Relaxed crystal structures

Y2Ni4Ga3 (Cmce), relaxed in r2SCAN:
{"group": "Cmce", "cell": {"a": 5.339, "b": 14.87, "c": 7.018}, "sites": [["Y", "8f", 0, 0.1063, 0.4146], ["Ni", "8e", 0.25, 0.4299, 0.25], ["Ni", "8f", 0, 0.1736, 0.0097], ["Ga", "4a", 0, 0, 0], ["Ga", "8e", 0.25, 0.2662, 0.25]]}

La2Ni2Ga (Immm), relaxed in r2SCAN:
{"group": "Immm", "cell": {"a": 8.59, "b": 5.474, "c": 4.352}, "sites": [["La", "4f", 0.2003, 0.5, 0], ["Ni", "4h", 0, 0.2545, 0.5], ["Ga", "2a", 0, 0, 0]]}

Ac2Ni2Ga (Immm), relaxed in r2SCAN:
{"group": "Immm", "cell": {"a": 9.393, "b": 5.668, "c": 4.288}, "sites": [["Ac", "4f", 0.1868, 0.5, 0], ["Ni", "4h", 0, 0.2252, 0.5], ["Ga", "2a", 0, 0, 0]]}

BaNi5Ga3 (P4/mmm), relaxed in r2SCAN:
{"group": "P4/mmm", "cell": {"a": 4.063, "c": 8.625}, "sites": [["Ba", "1a", 0, 0, 0], ["Ga", "2h", 0.5, 0.5, 0.2017], ["Ni", "4i", 0, 0.5, 0.3441], ["Ga", "1b", 0, 0, 0.5], ["Ni", "1d", 0.5, 0.5, 0.5]]}

BaNi5Ga3 (P-6m2), relaxed in r2SCAN:
{"group": "P-6m2", "cell": {"a": 4.046, "c": 9.908}, "sites": [["Ba", "1a", 0, 0, 0], ["Ga", "2h", "1/3", "2/3", 0.2579], ["Ni", "2i", "2/3", "1/3", 0.2585], ["Ni", "2g", 0, 0, 0.3673], ["Ni", "1d", "1/3", "2/3", 0.5], ["Ga", "1f", "2/3", "1/3", 0.5]]}

BaNi5Ga3 (P4/mbm), relaxed in r2SCAN:
{"group": "P4/mbm", "cell": {"a": 8.319, "c": 8.323}, "sites": [["Ba", "4g", 0.2578, 0.7578, 0], ["Ga", "4e", 0, 0, 0.2017], ["Ga", "4f", 0, 0.5, 0.2151], ["Ga", "4h", 0.2912, 0.7912, 0.5], ["Ni", "16l", 0.2432, 0.043, 0.3468], ["Ni", "2b", 0, 0, 0.5], ["Ni", "2c", 0, 0.5, 0.5]]}

BaNi5Ga3 (Pmma), relaxed in r2SCAN:
{"group": "Pmma", "cell": {"a": 8.175, "b": 8.238, "c": 4.276}, "sites": [["Ba", "2e", 0.25, 0, 0.4789], ["Ni", "2b", 0, 0.5, 0], ["Ni", "4h", 0, 0.3444, 0.5], ["Ni", "4k", 0.25, 0.3494, 0.858], ["Ga", "2f", 0.25, 0.5, 0.362], ["Ga", "4g", 0, 0.2096, 0]]}

Ba4Ni21Ga11 (Pmm2), relaxed in r2SCAN:
{"group": "Pmm2", "cell": {"a": 8.134, "b": 8.265, "c": 8.54}, "sites": [["Ba", "1a", 0, 0, 0.2395], ["Ba", "1a", 0, 0, 0.7396], ["Ba", "1c", 0.5, 0, 0.2599], ["Ba", "1c", 0.5, 0, 0.7607], ["Ni", "2f", 0.247, 0.5, 0.0019], ["Ni", "2f", 0.249, 0.5, 0.4981], ["Ni", "4i", 0.2497, 0.3469, 0.2487], ["Ni", "4i", 0.2509, 0.3452, 0.75], ["Ni", "2g", 0, 0.3505, 0.4199], ["Ni", "2g", 0, 0.3514, 0.9232], ["Ni", "2h", 0.5, 0.3495, 0.0693], ["Ni", "2h", 0.5, 0.35, 0.5704], ["Ni", "1b", 0, 0.5, 0.1713], ["Ga", "1b", 0, 0.5, 0.6738], ["Ga", "1d", 0.5, 0.5, 0.3186], ["Ga", "1d", 0.5, 0.5, 0.8186], ["Ga", "4i", 0.2475, 0.2102, 0.0003], ["Ga", "4i", 0.2482, 0.2111, 0.4993]]}

BaNi5Ga3 (Cmmm), relaxed in r2SCAN:
{"group": "Cmmm", "cell": {"a": 6.004, "b": 5.549, "c": 8.594}, "sites": [["Ba", "2a", 0, 0, 0], ["Ga", "4l", 0, 0.5, 0.2042], ["Ni", "8m", 0.25, 0.25, 0.3451], ["Ga", "2d", 0, 0, 0.5], ["Ni", "2c", 0.5, 0, 0.5]]}

BaNi5Ga3 (Pmm2), relaxed in r2SCAN:
{"group": "Pmm2", "cell": {"a": 4.091, "b": 8.365, "c": 4.203}, "sites": [["Ba", "1a", 0, 0, 0.48], ["Ni", "1d", 0.5, 0.5, 0.003], ["Ni", "2h", 0.5, 0.345, 0.4993], ["Ni", "2g", 0, 0.348, 0.8924], ["Ga", "1b", 0, 0.5, 0.3938], ["Ga", "2h", 0.5, 0.2066, -0.0073]]}

BaNi5Ga3 (Cmme), relaxed in r2SCAN:
{"group": "Cmme", "cell": {"a": 8.177, "b": 16.522, "c": 4.271}, "sites": [["Ba", "4d", 0, 0, 0.5], ["Ni", "4e", 0.25, 0.25, 0], ["Ni", "8k", 0.25, 0.1725, 0.5], ["Ni", "8m", 0, 0.1748, 0.8589], ["Ga", "4g", 0, 0.25, 0.3628], ["Ga", "8j", 0.25, 0.105, 0]]}

Ba3Ni17Ga10 (P-3m1), relaxed in r2SCAN:
{"group": "P-3m1", "cell": {"a": 4.043, "c": 32.189}, "sites": [["Ba", "1a", 0, 0, 0], ["Ba", "2c", 0, 0, 0.3072], ["Ga", "2d", "1/3", "2/3", 0.0798], ["Ni", "2d", "1/3", "2/3", 0.9214], ["Ni", "2c", 0, 0, 0.113], ["Ni", "2d", "1/3", "2/3", 0.1543], ["Ga", "2d", "1/3", "2/3", 0.8467], ["Ni", "2c", 0, 0, 0.1947], ["Ga", "2d", "1/3", "2/3", 0.2285], ["Ni", "2d", "1/3", "2/3", 0.772], ["Ga", "2d", "1/3", "2/3", 0.3862], ["Ni", "2d", "1/3", "2/3", 0.6108], ["Ni", "2c", 0, 0, 0.4205], ["Ni", "2d", "1/3", "2/3", 0.4602], ["Ga", "2d", "1/3", "2/3", 0.5356], ["Ni", "1b", 0, 0, 0.5]]}

BaNi5Ga3 (P63/mmc), relaxed in r2SCAN:
{"group": "P6_3/mmc", "cell": {"a": 4.047, "c": 19.797}, "sites": [["Ba", "2a", 0, 0, 0], ["Ga", "4f", "1/3", "2/3", 0.1292], ["Ni", "4f", "1/3", "2/3", 0.6285], ["Ni", "4e", 0, 0, 0.1835], ["Ni", "2c", "1/3", "2/3", 0.25], ["Ga", "2d", "1/3", "2/3", 0.75]]}

Ba3Ni17Ga10 (R-3m), relaxed in r2SCAN:
{"group": "R-3m", "cell": {"a": 4.047, "c": 98.033}, "sites": [["Ba", "3a", 0, 0, 0], ["Ni", "6c", 0, 0, 0.3583], ["Ga", "6c", 0, 0, 0.6953], ["Ni", "6c", 0, 0, 0.032], ["Ba", "6c", 0, 0, 0.3905], ["Ga", "6c", 0, 0, 0.0827], ["Ni", "6c", 0, 0, 0.751], ["Ni", "6c", 0, 0, 0.4269], ["Ga", "6c", 0, 0, 0.7765], ["Ni", "6c", 0, 0, 0.1068], ["Ni", "6c", 0, 0, 0.4515], ["Ga", "6c", 0, 0, 0.1314], ["Ni", "6c", 0, 0, 0.476], ["Ga", "6c", 0, 0, 0.8181], ["Ni", "6c", 0, 0, 0.1567], ["Ni", "3b", 0, 0, 0.5]]}
